Relaxed structures: amorphous SiO2/HfO2 with an oxide layer of 75% Mg and 25% In

Each slab has the added oxide between SiO2 below and HfO2 above. Learned potentials melted, quenched and relaxed it. DFT then relaxed only its middle, for up to 12 steps.

A slab (Hf24In2Mg6O105Si24), relaxed in r2SCAN:
161
Lattice="10.5 0 0 0 10.5 0 0 0 28" pbc="T T F"
O 6.786 10.088 5.297
O 1.712 0.873 5.425
O 9.535 0.22 5.502
O 4.285 0.281 5.49
O 4.627 8.132 5.556
O 3.583 2.873 5.848
O 4.343 5.45 5.803
O 7.779 2.079 5.856
O 2.183 6.984 5.871
Si 5.308 9.598 5.907
Si 8.001 0.454 6.035
Si 3.167 1.306 6.057
Si 0.483 0.132 6.236
O 9.868 6.897 6.181
Si 3.774 6.914 6.268
O 8.024 4.979 6.447
O 0.832 9.074 6.51
Si 4.42 4.039 6.631
Si 0.841 7.464 6.659
Si 7.532 3.424 6.78
O 5.934 3.531 6.838
Si 8.569 6.41 7.07
O 7.524 7.674 7.312
O 5.565 9.463 7.504
O 7.997 10.326 7.564
O 0.487 0.898 7.683
O 3.092 1.121 7.663
O 3.866 6.94 7.912
O 8.294 2.97 8.131
O 3.903 4.361 8.146
Si 7.041 9.083 8.066
O 1.005 6.893 8.183
Si 1.804 0.98 8.628
O 9.058 6.115 8.581
Si 3.947 5.738 9.019
Si 10.441 6.519 9.373
O 1.704 2.36 9.514
O 6.967 8.983 9.648
Si 8.267 2.803 9.722
O 2.19 10.303 9.694
O 2.681 5.78 9.986
O 5.237 5.924 9.987
O 9.614 1.922 10.064
O 7.067 1.773 10.281
O 10.012 7.805 10.304
O 8.199 4.128 10.528
O 0.414 5.434 10.479
O 4.799 9.91 10.559
Si 3.283 10.264 10.956
Si 2.013 2.377 11.074
Si 6.234 9.132 11.101
Si 1.905 5.463 11.412
O 9.896 10.147 11.402
Si 9.822 1.25 11.493
O 3.227 1.373 11.469
Mg 8.171 5.658 11.508
Si 5.11 6.261 11.577
Si 9.412 8.603 11.582
O 2.205 3.826 11.773
O 5.361 7.89 11.831
O 7.842 8.281 11.763
Si 7.056 1.492 11.862
O 0.771 1.789 12.057
O 2.683 9.311 12.116
O 3.601 6.031 12.199
O 6.631 10.416 12.175
O 6.364 5.554 12.281
O 8.586 1.604 12.482
O 6.173 2.525 12.701
O 1.157 6.11 12.753
O 10.238 8.252 12.988
O 8.968 5.942 13.273
Mg 1.334 9.692 13.51
Si 10.385 6.681 13.628
In 3.773 7.934 13.592
Mg 2.03 2.648 13.792
In 6.93 6.107 14.238
Mg 6.537 9.864 14.172
O 4.118 2.618 14.328
Si 5.772 2.651 14.262
O 4.577 9.764 14.287
O 1.934 0.836 14.558
O 4.803 6.442 14.6
O 2.037 8.28 14.633
O 1.841 4.244 14.805
O 7.027 8.099 14.814
O 6.287 4.049 14.927
Mg 3.768 4.824 14.868
O 6.154 1.228 14.994
O 0.019 6.766 15.237
Hf 3.845 0.705 15.361
Hf 1.264 7.875 16.41
O 10.444 2.5 16.565
O 7.784 5.995 16.556
O 0.144 9.667 16.555
O 2.717 9.919 16.614
O 2.511 2.394 16.699
Hf 1.365 4.121 16.699
O 4.254 4.288 16.705
O 7.903 9.735 16.683
O 2.228 6.09 16.807
Hf 6.768 7.969 16.806
Mg 6.717 0.845 17.037
Hf 1.118 0.877 17.007
O 7.441 2.732 16.973
Hf 6.366 4.496 17.164
O 4.764 1.187 17.307
O 5.376 9.248 17.303
O 5.489 6.504 17.54
O 10.242 4.564 17.91
O 10.321 7.676 18.01
Hf 9.028 2.626 18.161
Hf 3.745 5.902 18.205
Hf 9.07 6.119 18.226
Hf 9.209 9.612 18.159
Hf 3.855 2.743 18.256
Hf 3.783 9.701 18.28
O 10.277 0.866 18.49
O 2.858 7.9 18.568
O 7.82 7.888 18.638
O 2.545 0.874 18.747
O 7.799 0.851 18.733
O 2.425 4.248 18.666
O 7.821 4.448 18.744
O 5.184 4.187 18.834
O 3.72 2.608 20.354
O 8.971 2.604 20.35
O 3.721 6.107 20.353
O 8.97 6.103 20.351
O 3.72 9.605 20.353
O 8.969 9.603 20.351
O 1.192 2.604 20.549
O 6.442 2.604 20.548
O 1.192 6.106 20.548
O 6.441 6.104 20.546
O 1.192 9.606 20.549
O 6.441 9.604 20.547
Hf 2.304 0.856 20.837
Hf 7.554 0.854 20.833
Hf 2.305 4.357 20.837
Hf 7.555 4.354 20.833
Hf 2.306 7.856 20.836
Hf 7.554 7.855 20.834
Hf 4.969 2.604 21.938
Hf 10.217 2.604 21.937
Hf 4.968 6.103 21.937
Hf 10.217 6.103 21.936
Hf 4.968 9.603 21.938
Hf 10.218 9.603 21.938
O 3.671 0.857 22.311
O 8.92 0.857 22.308
O 3.671 4.361 22.313
O 8.921 4.356 22.309
O 3.671 7.857 22.312
O 8.92 7.855 22.309
O 0.863 0.853 22.361
O 6.113 0.854 22.36
O 0.862 4.354 22.359
O 6.113 4.353 22.359
O 0.863 7.854 22.361
O 6.114 7.853 22.357

A slab (Hf24In2Mg6O105Si24), relaxed in r2SCAN:
161
Lattice="10.5 0 0 0 10.5 0 0 0 28" pbc="T T F"
O 10.209 9.089 5.246
O 7.659 10.104 5.237
O 9.969 1.146 5.334
O 5.078 9.391 5.311
O 5.818 1.536 5.351
O 4.571 6.675 5.427
O 2.568 8.235 5.447
O 1.618 2.688 5.597
Si 6.171 0 5.812
O 4.926 4.071 5.798
O 2.42 5.132 5.838
Si 9.177 10.267 5.767
Si 4.148 8.184 5.901
O 7.561 3.459 5.986
Si 1.2 8.951 5.961
O 1.77 10.483 5.972
Si 0.911 1.338 6.103
Si 6.017 2.934 6.191
Si 4.015 5.354 6.215
Si 1.333 4.062 6.431
O 10.188 4.301 6.438
Si 8.727 3.839 7.075
O 0.701 8.116 7.265
O 6.209 0.022 7.442
O 9.097 10.41 7.407
O 4.386 8.223 7.523
O 0.667 1.459 7.702
O 5.759 2.565 7.761
O 4.184 5.686 7.824
O 8.077 5.046 7.936
O 8.884 2.545 8.049
O 1.819 3.884 7.953
Si 9.695 1.157 8.293
Si 5.887 1.155 8.552
Si 4.749 7.035 8.584
O 6.361 6.863 8.794
Si 0.97 7.788 8.799
O 1.198 6.203 8.985
Si 1.652 4.687 9.337
Si 7.404 5.715 9.272
O 2.233 8.691 9.257
O 4.592 0.843 9.499
O 7.154 1.029 9.586
O 10.216 8.276 9.733
O 9.804 0.873 9.828
O 0.51 3.772 10.047
O 4.138 7.125 10.062
O 6.685 4.659 10.276
O 8.447 6.494 10.252
O 2.864 4.748 10.416
O 7.712 9.045 10.423
Si 8.929 7.978 10.646
Si 3.008 8.204 10.591
Si 7.346 0.075 10.897
Si 4.477 0.388 11.076
O 4.124 9.266 11.16
Si 9.958 0.879 11.414
O 5.973 0.273 11.706
Si 0.509 3.654 11.652
O 2.083 7.699 11.724
O 4.785 3.683 11.802
Si 6.167 4.56 11.827
O 0.66 10.429 11.75
Si 3.266 4.253 11.934
O 8.485 0.497 11.956
O 3.541 1.153 12.038
O 10.165 2.348 12.119
O 1.995 3.21 12.242
O 10.45 5.051 12.169
Mg 5.296 7.934 12.338
O 9.31 8.064 12.288
O 5.816 6.003 12.506
O 7.318 3.774 12.73
Mg 0.84 8.673 12.796
Mg 1.901 0.996 12.895
O 3.182 5.262 13.19
O 6.851 8.744 13.265
In 9.09 4.887 13.604
Si 8.239 8.054 13.627
O 7.949 6.499 14.014
O 1.374 10.114 14.135
O 4.562 7.907 14.213
O 1.364 7.441 14.391
Hf 6.795 2.77 14.581
O 5.404 4.076 14.68
O 0.468 4.331 14.718
Hf 5.423 6.071 14.706
O 6.727 0.842 14.845
Hf 1.986 5.71 14.797
Mg 5.619 9.686 14.768
Mg 2.726 8.856 14.941
O 8.917 8.681 14.966
O 8.476 3.755 15.266
Mg 10.435 9.902 15.426
O 3.907 10.284 15.609
O 3.788 5.9 15.88
O 9.611 1.183 15.957
Hf 0.058 2.925 16.105
O 1.879 2.255 16.246
O 6.724 6.168 16.337
O 6.435 9.267 16.601
O 6.787 2.707 16.732
O 1.52 9.496 16.665
In 7.753 0.599 16.778
O 1.548 5.83 16.828
Hf 2.759 0.641 16.959
Hf 7.918 7.873 16.998
Hf 7.851 4.59 17.184
O 9.271 9.372 17.489
O 9.039 6.309 17.596
O 9.806 3.911 17.651
Hf 3.421 5.745 17.91
O 4.458 4.07 18
O 4.421 0.755 18.138
O 4.203 7.682 18.205
Hf 5.577 2.507 18.425
Hf 0.349 5.654 18.407
Hf 5.38 9.238 18.411
Hf 0.554 9.339 18.411
O 6.925 0.702 18.717
O 1.677 0.451 18.771
O 1.295 7.54 18.819
O 7.012 7.988 18.754
O 7.06 4.034 18.857
O 1.937 4.541 18.88
O 0.441 2.42 20.481
O 5.692 2.423 20.485
O 0.446 5.923 20.483
O 5.695 5.921 20.484
O 0.444 9.425 20.484
O 5.695 9.424 20.485
O 2.97 2.422 20.683
O 8.22 2.421 20.68
O 2.973 5.921 20.681
O 8.223 5.922 20.678
O 2.973 9.422 20.681
O 8.221 9.422 20.688
Hf 1.859 0.671 20.966
Hf 7.109 0.672 20.97
Hf 1.859 4.172 20.968
Hf 7.109 4.172 20.967
Hf 1.861 7.672 20.967
Hf 7.11 7.671 20.969
Hf 4.444 2.421 22.072
Hf 9.696 2.42 22.068
Hf 4.447 5.92 22.071
Hf 9.695 5.92 22.069
Hf 4.447 9.422 22.07
Hf 9.699 9.421 22.072
O 0.494 0.673 22.441
O 5.743 0.673 22.443
O 0.491 4.171 22.438
O 5.742 4.17 22.441
O 0.493 7.673 22.439
O 5.743 7.67 22.441
O 3.301 0.672 22.494
O 8.553 0.673 22.496
O 3.3 4.172 22.496
O 8.551 4.172 22.491
O 3.303 7.672 22.493
O 8.552 7.669 22.495

A slab (Hf24In2Mg6O105Si24), relaxed in r2SCAN:
161
Lattice="10.5 0 0 0 10.5 0 0 0 29" pbc="T T F"
O 7.376 3.233 5.313
O 6.539 0.26 5.721
Si 7.037 1.801 6.098
O 9.09 5.178 6.213
O 6.461 5.6 6.267
Si 7.638 4.477 6.354
O 8.537 1.467 6.626
O 4.227 7.091 6.727
O 10.352 9.984 6.683
O 5.668 2.308 6.838
O 6.605 8.215 6.786
O 0.634 2.072 6.907
O 10.481 7.232 6.941
Si 6.073 9.755 6.938
Si 5.798 6.813 7.096
O 4.453 9.65 7.075
Si 9.944 0.983 7.213
O 2.06 8.692 7.208
O 3.15 3.108 7.303
O 0.946 4.693 7.315
Si 10.15 5.696 7.339
Si 3.575 8.362 7.545
Si 0.469 8.68 7.459
Si 1.544 3.213 7.644
O 7.687 3.846 7.852
Si 4.573 2.698 7.964
O 6.627 10.364 8.354
O 5.784 6.479 8.704
O 9.738 0.863 8.813
O 9.519 5.755 8.832
O 4.537 1.378 8.92
O 5.279 3.87 8.879
O 0.088 8.867 9.041
O 3.736 7.984 9.134
O 1.504 2.949 9.232
Si 6.876 3.673 9.237
Si 5.978 0.838 9.485
O 6.955 2.122 9.762
Si 4.577 6.736 9.783
Si 10.336 10.311 9.884
O 3.688 5.388 9.998
Si 8.621 5.883 10.164
O 7.518 4.682 10.294
O 8.108 7.32 10.456
O 1.084 0.705 10.583
Si 1.387 2.316 10.684
O 5.674 10.489 10.818
O 9.265 10.025 11.04
O 2.819 2.928 11.248
Si 3.139 4.539 11.264
O 5.013 7.146 11.279
O 0.234 3.162 11.49
O 1.708 5.368 11.505
O 9.57 5.584 11.564
Si 0.327 4.677 12.066
Mg 8.631 7.463 12.265
Si 5.819 10.441 12.422
O 3.899 4.822 12.643
Si 8.89 10.291 12.618
O 7.352 0.343 12.755
Si 5.443 7.382 12.814
O 6.956 6.78 13.041
O 5.534 8.976 13.034
O 9.724 1.054 13.136
O 4.832 0.905 13.242
O 9.173 8.907 13.358
O 0.638 4.844 13.638
Hf 2.616 5.889 13.835
O 1.85 7.631 13.938
O 4.483 6.916 14.069
O 1.51 1.621 14.216
Mg 5.692 2.269 14.335
Mg 3.206 0.835 14.443
Si 0.004 1.306 14.523
O 6.864 3.769 14.588
In 7.221 5.798 14.806
O 3.984 2.597 15.094
O 9.768 2.618 15.257
In 0.976 8.795 15.427
O 10.209 0.049 15.527
Mg 0.261 4.399 15.466
O 2.531 4.851 15.636
O 8.951 5.214 15.766
Mg 4.284 8.236 15.773
O 2.828 9.843 15.8
O 6.623 1.515 15.971
Hf 8.002 3.045 16.079
Si 3.28 3.467 16.206
O 6.299 6.777 16.329
O 0.616 6.935 16.485
O 2.166 2.657 17.051
O 3.783 6.806 17.198
O 4.399 4.011 17.328
O 4.99 9.282 17.344
Mg 9.557 0.302 17.473
O 0.42 4.521 17.473
O 7.442 4.49 17.562
O 0.808 9.583 17.576
Hf 6.136 0.451 17.653
O 7.852 9.786 17.697
O 4.196 1.227 17.813
O 8.338 2.002 17.831
Hf 5.568 5.768 17.778
Hf 9.274 5.885 17.78
Hf 1.957 6.042 17.81
Hf 2.215 0.665 17.902
O 0.364 1.472 18.365
O 8.126 7.351 18.61
O 0.211 6.666 18.948
Hf 0.854 3.243 19.047
Hf 4.284 8.397 19.028
Hf 4.24 2.848 19.136
Si 7.838 8.886 19.122
O 6.083 1.838 19.233
Hf 7.574 3.239 19.2
O 2.488 7.419 19.194
Hf 0.77 8.541 19.226
O 5.482 6.949 19.291
O 2.471 4.59 19.361
O 9.407 4.314 19.505
O 2.525 9.856 19.529
O 2.487 1.994 19.559
O 5.86 4.375 19.559
O 9.359 9.507 19.618
O 6.297 9.56 19.567
O 0.738 3.313 21.249
O 4.232 3.314 21.248
O 7.735 3.318 21.243
O 0.733 8.565 21.246
O 4.241 8.566 21.244
O 7.732 8.566 21.246
O 0.734 0.589 21.446
O 4.238 0.59 21.439
O 7.736 0.594 21.43
O 0.738 5.839 21.441
O 4.235 5.841 21.437
O 7.735 5.842 21.439
Hf 2.486 4.724 21.733
Hf 5.984 4.726 21.728
Hf 9.485 4.728 21.729
Hf 2.485 9.977 21.729
Hf 5.988 9.974 21.728
Hf 9.483 9.977 21.73
Hf 0.735 2.062 22.833
Hf 4.237 2.059 22.83
Hf 7.735 2.061 22.825
Hf 0.736 7.311 22.829
Hf 4.237 7.31 22.828
Hf 7.734 7.311 22.83
O 2.485 3.352 23.207
O 5.984 3.351 23.199
O 9.484 3.354 23.2
O 2.486 8.604 23.198
O 5.985 8.603 23.204
O 9.48 8.604 23.201
O 2.487 0.911 23.256
O 5.99 0.91 23.253
O 9.48 0.913 23.256
O 2.487 6.163 23.257
O 5.984 6.16 23.256
O 9.485 6.162 23.255

A slab (Hf24In2Mg6O105Si24), relaxed in r2SCAN:
161
Lattice="10.5 0 0 0 10.5 0 0 0 28" pbc="T T F"
O 6.931 1.698 5.065
O 6.355 4.455 5.294
O 7.755 9.486 5.289
O 8.863 3.273 5.414
O 6.727 7.056 5.564
Si 7.271 3.165 5.709
O 9.401 7.14 5.652
Si 6.895 0.259 5.866
O 0.881 2.665 5.902
O 5.298 10.439 5.868
O 4.234 6.1 5.979
Si 8.002 7.991 5.951
Si 5.842 5.8 6.11
O 1.516 6.285 6.117
O 3.029 1.208 6.486
O 3.01 3.944 6.509
Si 10.006 3.238 6.551
Si 2.876 5.554 6.702
Si 10.464 6.344 6.658
Si 2.219 2.569 6.821
O 10.113 4.796 6.997
Si 4.367 0.51 7.072
O 7.133 3.147 7.321
O 7.339 0.576 7.425
O 8.03 8.326 7.535
O 6.109 5.636 7.697
O 9.803 2.257 7.869
O 5.075 1.674 7.974
O 4.183 9.731 8.034
O 10.271 7.116 8.082
Si 6.678 1.872 8.192
O 2.779 5.827 8.302
O 1.797 2.549 8.4
Si 8.895 7.682 8.74
Si 0.362 2.827 9.091
Si 6.252 6.342 9.153
O 5.455 7.769 9.33
O 7.847 6.605 9.416
O 0.689 4.421 9.524
Si 4.546 9.128 9.501
Si 2.044 5.351 9.704
O 6.985 1.823 9.76
O 9.379 8.737 9.831
O 5.699 5.191 10.164
O 3.179 8.734 10.265
O 5.259 10.353 10.33
O 10.439 2.063 10.456
O 4.605 2.565 10.465
O 3.149 4.615 10.62
O 1.587 6.628 10.606
Si 5.711 1.372 10.706
Si 4.664 4.164 10.912
O 8.727 4.019 11.075
Si 2.178 7.997 11.303
Si 9.707 8.738 11.432
O 0.846 8.869 11.6
Si 9.701 2.878 11.671
Mg 9.663 5.442 12.043
O 9.262 7.277 12.048
O 6.157 1.562 12.237
O 8.798 9.773 12.168
O 5.2 4.082 12.43
O 0.385 3.772 12.468
Mg 7.204 3.75 12.452
O 3.026 7.675 12.669
O 8.833 2.243 12.866
Mg 7.791 0.575 13.004
O 5.735 8.047 12.954
Mg 4.436 2.373 13.221
O 2.465 2.197 13.449
In 7.579 7.251 13.382
O 8.213 5.177 13.52
Si 4.28 8.415 13.583
Si 1.487 3.489 13.743
O 3.794 9.97 13.7
O 2.179 4.88 13.963
O 0.219 10.204 14.355
O 6.754 0.112 14.52
In 2.174 0.353 14.627
Mg 9.08 3.627 14.701
Mg 2.365 6.588 14.747
O 8.563 8.251 14.921
O 0.502 3.003 14.958
O 4.075 7.634 15.002
O 4.874 2.111 15.093
O 0.743 7.745 15.134
Si 10.09 8.913 15.076
O 7.53 2.549 15.232
Si 6.349 1.402 15.288
O 2.36 1.197 16.601
O 9.409 3.983 16.745
O 9.893 9.27 16.698
O 2.524 6.491 16.841
O 6.204 6.564 16.835
O 6.238 1.222 16.942
O 2.626 3.731 16.873
O 6.077 9.038 16.868
O 2.612 9.072 16.859
O 9.573 1.465 17.015
O 6.065 3.77 17.041
Hf 0.771 2.703 17.054
O 9.601 6.749 17.058
Hf 4.382 7.9 17.087
Hf 7.811 7.857 17.096
Hf 4.33 2.714 17.165
Hf 0.943 7.845 17.299
Hf 7.863 2.719 17.366
Hf 9.674 0.05 18.419
Hf 2.581 5.182 18.406
Hf 6.075 5.277 18.42
Hf 9.556 5.296 18.419
Hf 6.13 10.361 18.448
Hf 2.584 10.489 18.37
O 0.766 4.12 18.518
O 7.966 9.35 18.486
O 4.342 9.364 18.635
O 4.277 1.398 18.726
O 4.309 4.13 18.697
O 0.866 9.351 18.721
O 0.927 1.416 18.809
O 7.859 4.162 18.781
O 4.344 6.656 18.776
O 7.832 1.355 18.92
O 0.903 6.598 18.909
O 7.791 6.688 18.854
O 2.599 0.257 20.535
O 6.102 0.257 20.534
O 9.597 0.251 20.532
O 2.594 5.505 20.532
O 6.1 5.508 20.529
O 9.603 5.501 20.53
O 2.6 2.782 20.723
O 6.099 2.783 20.721
O 9.599 2.777 20.726
O 2.6 8.032 20.724
O 6.099 8.034 20.721
O 9.601 8.028 20.723
Hf 0.85 1.663 21.015
Hf 4.349 1.666 21.015
Hf 7.848 1.664 21.016
Hf 0.849 6.912 21.016
Hf 4.348 6.918 21.013
Hf 7.848 6.915 21.011
Hf 2.599 4.249 22.114
Hf 9.599 4.249 22.115
Hf 6.099 4.25 22.111
Hf 2.6 9.499 22.116
Hf 6.1 9.5 22.115
Hf 9.599 9.497 22.115
O 0.847 0.289 22.486
O 4.35 0.291 22.486
O 7.85 0.291 22.49
O 0.851 3.098 22.541
O 4.35 3.1 22.541
O 7.846 3.101 22.541
O 0.847 5.539 22.491
O 4.348 5.541 22.482
O 7.849 5.542 22.482
O 0.85 8.348 22.543
O 4.35 8.349 22.542
O 7.848 8.349 22.538

A slab (Hf24In2Mg6O105Si24), relaxed in r2SCAN:
161
Lattice="10.5 0 0 0 10.5 0 0 0 28" pbc="T T F"
O 0.493 5.216 5.076
O 2.573 7.153 5.263
O 10.473 7.84 5.518
O 10.097 2.412 5.679
Si 1.056 6.641 5.701
O 5.292 7.533 5.783
O 3.752 9.564 5.816
O 7.954 8.522 5.929
Si 0.107 3.94 6.068
O 7.368 5.939 6.143
Si 3.743 7.962 6.116
O 5.491 1.182 6.282
Si 6.806 7.455 6.399
O 10.063 10.273 6.406
Si 9.496 8.738 6.471
O 2.925 1.389 6.554
Si 4.159 0.345 6.708
O 8.011 1.134 6.816
Si 9.605 1.288 6.787
O 1.523 3.655 6.772
O 6.892 3.44 6.936
O 9.396 4.462 7.005
Si 6.64 1.864 7.213
Si 7.82 4.749 7.169
O 1.114 6.364 7.293
Si 2.595 2.684 7.445
O 3.295 7.754 7.68
O 3.906 3.559 7.764
O 6.683 7.696 8.011
O 9.544 8.254 8.032
O 5.128 5.672 8.232
O 4.412 10.347 8.244
O 10.08 1.79 8.281
Si 2.109 6.927 8.425
O 7.615 5.301 8.687
O 6.284 1.548 8.778
O 2.072 2.208 8.881
Si 4.027 4.717 8.885
Si 6.416 6.373 8.895
O 2.719 5.622 9.162
Si 5.105 0.641 9.542
Si 0.613 2.068 9.479
O 1.21 7.797 9.463
Si 10.086 8.027 9.538
O 0.126 3.344 10.318
O 4.603 4.166 10.261
O 4.13 1.502 10.425
O 9.416 6.838 10.432
O 6.153 6.854 10.378
O 9.708 9.371 10.352
O 0.867 0.879 10.529
O 5.777 10.115 10.72
Si 10.422 10.386 11.375
Si 5.264 3.917 11.695
Si 0.418 4.092 11.722
O 1.626 5.08 11.747
O 6.625 3.156 11.783
Si 9.162 6.34 11.978
Si 6.147 6.778 11.972
Mg 3.315 1.45 12.113
O 9.496 4.763 12.114
O 9.314 0.734 12.18
Mg 7.526 1.552 12.191
O 0.983 9.666 12.345
Si 5.326 9.732 12.273
O 5.195 5.499 12.361
O 7.641 6.53 12.469
O 5.565 8.155 12.546
O 4.106 3.334 12.706
O 3.87 10.176 12.774
O 0.681 2.892 12.898
Mg 3.074 5.331 12.901
O 10.05 7.157 13.042
O 6.395 0.116 13.22
Hf 1.164 8.104 13.502
O 2.77 7.047 13.724
Mg 9.79 1.568 13.901
O 2.686 1.619 14.054
O 7.958 1.739 14.24
Si 1.624 2.83 14.271
O 2.409 4.181 14.625
Si 6.74 0.815 14.715
In 4.531 3.646 14.83
In 3.123 10.341 15.049
O 1.152 9.191 15.114
O 5.52 1.83 15.197
O 0.526 2.22 15.289
O 5.093 5.522 15.348
Mg 3.743 7.086 15.434
O 4.503 8.935 15.456
O 6.979 10.392 16.014
O 2.064 0.299 16.908
O 2.016 7.286 16.862
O 4.356 3.508 17
O 7.057 7.247 16.957
O 9.931 0.205 17.086
O 7.019 3.777 17.066
O 9.903 7.34 17.078
Hf 5.769 8.934 17.141
Hf 0.731 8.899 17.198
O 4.741 0.325 17.272
O 10.156 3.772 17.252
Hf 5.958 5.567 17.292
O 4.59 7.18 17.258
Hf 0.539 1.896 17.359
Hf 5.836 2.058 17.39
Mg 0.516 5.676 17.488
O 7.449 1.799 18.533
Hf 8.514 7.293 18.529
O 7.356 9.161 18.539
Hf 3.287 0.231 18.626
O 2.124 2.159 18.58
Hf 8.592 3.838 18.556
O 2.148 5.367 18.553
Hf 3.161 7.22 18.615
Hf 8.644 0.164 18.666
Hf 3.321 3.799 18.719
O 7.43 5.539 18.774
O 2.082 9.014 18.757
O 4.711 5.397 19.044
O 4.611 9.001 19.015
O 9.915 1.946 19.087
O 4.688 2.059 19.117
O 9.851 5.557 19.107
O 9.917 8.988 19.075
O 3.5 0.25 20.737
O 8.751 0.247 20.733
O 8.752 3.748 20.729
O 3.5 3.754 20.739
O 3.499 7.25 20.739
O 8.749 7.247 20.73
O 0.78 0.246 20.936
O 6.03 0.246 20.923
O 0.781 3.745 20.933
O 6.03 3.746 20.924
O 0.78 7.248 20.934
O 6.027 7.244 20.931
Hf 4.915 1.996 21.214
Hf 10.167 1.996 21.218
Hf 4.913 5.494 21.222
Hf 10.168 5.496 21.214
Hf 4.915 8.996 21.216
Hf 10.166 8.995 21.217
Hf 2.254 0.246 22.324
Hf 7.501 0.244 22.315
Hf 2.253 3.746 22.325
Hf 7.503 3.744 22.314
Hf 2.253 7.246 22.326
Hf 7.504 7.243 22.316
O 1.108 1.996 22.75
O 3.55 1.999 22.691
O 6.357 1.994 22.738
O 8.798 1.999 22.689
O 1.107 5.497 22.745
O 3.55 5.497 22.701
O 6.358 5.492 22.743
O 8.799 5.494 22.686
O 1.109 8.997 22.749
O 3.552 8.999 22.695
O 6.358 8.997 22.738
O 8.799 8.992 22.689

A slab (Hf24In2Mg6O105Si24), relaxed in r2SCAN:
161
Lattice="10.5 0 0 0 10.5 0 0 0 28" pbc="T T F"
O 1.396 0.926 5.087
O 4.021 1.155 5.129
O 2.792 8.955 5.134
O 6.609 2.054 5.282
O 0.823 3.657 5.392
Si 2.76 0.124 5.547
O 9.337 1.757 5.534
O 4.261 6.503 5.584
O 4.731 3.863 5.657
Si 0.438 2.083 5.777
Si 5.057 2.26 5.815
O 1.676 6.366 5.981
Si 2.963 7.455 5.965
O 9.622 5.495 6.194
Si 7.914 2.068 6.287
Si 0.707 5.04 6.331
Si 5.08 5.308 6.382
O 6.716 5.609 6.395
O 8.079 3.522 6.992
Si 8.201 5.135 6.964
O 2.84 0.066 7.166
O 0.707 1.94 7.359
O 5.08 1.998 7.428
O 3.342 8.028 7.442
O 7.493 1.018 7.478
O 5.368 9.921 7.741
O 1.086 4.467 7.843
O 4.499 5.243 7.911
Si 3.788 9.513 7.935
Si 6.01 0.874 8.157
O 8.447 5.785 8.421
Si 0.792 3.009 8.562
O 9.769 0.369 9.445
O 9.918 3.038 9.362
O 6.445 4.079 9.376
Si 5.02 4.88 9.383
O 9.154 8.255 9.351
O 1.927 2.427 9.55
O 3.389 9.437 9.512
O 5.528 1.029 9.724
Si 8.933 6.645 9.746
O 3.963 3.885 10.03
Si 9.413 1.747 10.183
O 7.812 1.92 10.188
Si 9.847 9.428 10.207
O 5.159 6.167 10.317
O 0.906 9.164 10.424
O 10.223 6.119 10.491
Si 7.196 3.372 10.611
Si 2.763 3.125 10.744
O 7.637 6.788 10.732
Si 2.455 8.911 10.742
Si 5.18 1.494 11.224
O 8.352 4.161 11.345
O 2.624 7.376 11.301
Mg 1.293 5.922 11.516
Si 6.219 6.649 11.455
O 3.587 1.878 11.558
O 9.962 1.882 11.726
O 6.015 2.869 11.662
O 1.851 4.03 11.655
O 9.141 9.752 11.666
O 5.646 8.133 11.856
O 2.952 9.732 12.049
In 7.17 9.461 12.317
O 5.777 0.524 12.361
O 6.152 5.68 12.748
Mg 3.884 8.101 12.689
Hf 9.574 3.623 12.852
Mg 9.918 0.551 13.172
Mg 2.804 0.74 13.19
O 7.912 7.841 13.301
O 0.346 4.999 13.497
Mg 6.65 2.143 13.599
O 8 0.482 13.948
O 7.95 3.684 13.908
O 1.172 0.151 14.295
O 10.128 2.27 14.348
O 10.475 7.718 14.277
O 2.604 5.773 14.414
O 2.226 3.08 14.495
Si 8.887 7.625 14.497
Si 1.506 4.613 14.567
Hf 6.605 5.134 14.613
O 3.843 8.587 14.585
O 4.132 0.809 14.654
O 5.567 3.388 14.691
O 6.167 9.536 14.977
Si 4.581 9.877 15.25
Si 7.63 10.159 15.313
O 8.302 6.355 15.35
O 5.432 6.504 15.462
O 8.803 9.003 15.514
Hf 0.672 9.121 15.533
Hf 0.858 2.035 15.84
In 3.983 2.909 15.753
Hf 3.53 6.81 15.843
O 0.796 4.324 16.046
O 1.99 8.074 16.353
O 7.501 0.515 16.633
O 0.217 0.233 16.756
O 3.572 4.785 16.758
O 7.122 4.583 16.862
O 4.367 9.873 16.877
O 2.831 1.799 17.042
Hf 8.118 6.345 17.435
O 10.067 6.455 17.463
O 0.209 2.616 17.752
O 7.194 7.97 17.84
O 3.973 7.131 17.899
Mg 5.366 8.403 17.913
Hf 0.196 4.683 18.038
O 5.631 1.903 18.304
Hf 3.758 0.656 18.44
Hf 7.039 3.448 18.483
Hf 7.21 0.327 18.591
Hf 3.74 5.38 18.627
Hf 10.445 0.832 18.672
O 8.392 1.961 18.711
O 8.77 4.685 18.922
O 1.898 0.041 19.031
O 5.469 4.592 19.147
O 1.876 4.748 19.081
O 5.382 9.924 19.148
O 8.985 9.991 19.103
O 0.143 0.776 20.76
O 3.653 0.776 20.762
O 7.143 0.777 20.762
O 0.148 6.028 20.759
O 3.651 6.025 20.761
O 7.145 6.027 20.761
O 0.148 3.497 20.949
O 3.65 3.495 20.951
O 7.152 3.497 20.953
O 0.143 8.748 20.963
O 3.647 8.747 20.96
O 7.142 8.746 20.961
Hf 1.899 4.611 21.238
Hf 5.4 4.613 21.238
Hf 8.899 4.611 21.239
Hf 1.895 9.858 21.244
Hf 5.395 9.863 21.249
Hf 8.892 9.86 21.246
Hf 0.146 2.024 22.343
Hf 3.647 2.024 22.344
Hf 7.147 2.025 22.346
Hf 0.144 7.27 22.349
Hf 3.646 7.271 22.349
Hf 7.142 7.271 22.35
O 1.896 0.725 22.716
O 5.396 0.728 22.725
O 8.893 0.725 22.719
O 1.895 5.971 22.715
O 5.396 5.973 22.719
O 8.896 5.973 22.717
O 1.896 3.166 22.762
O 5.398 3.171 22.764
O 8.9 3.169 22.768
O 1.895 8.414 22.772
O 5.393 8.418 22.778
O 8.891 8.415 22.773
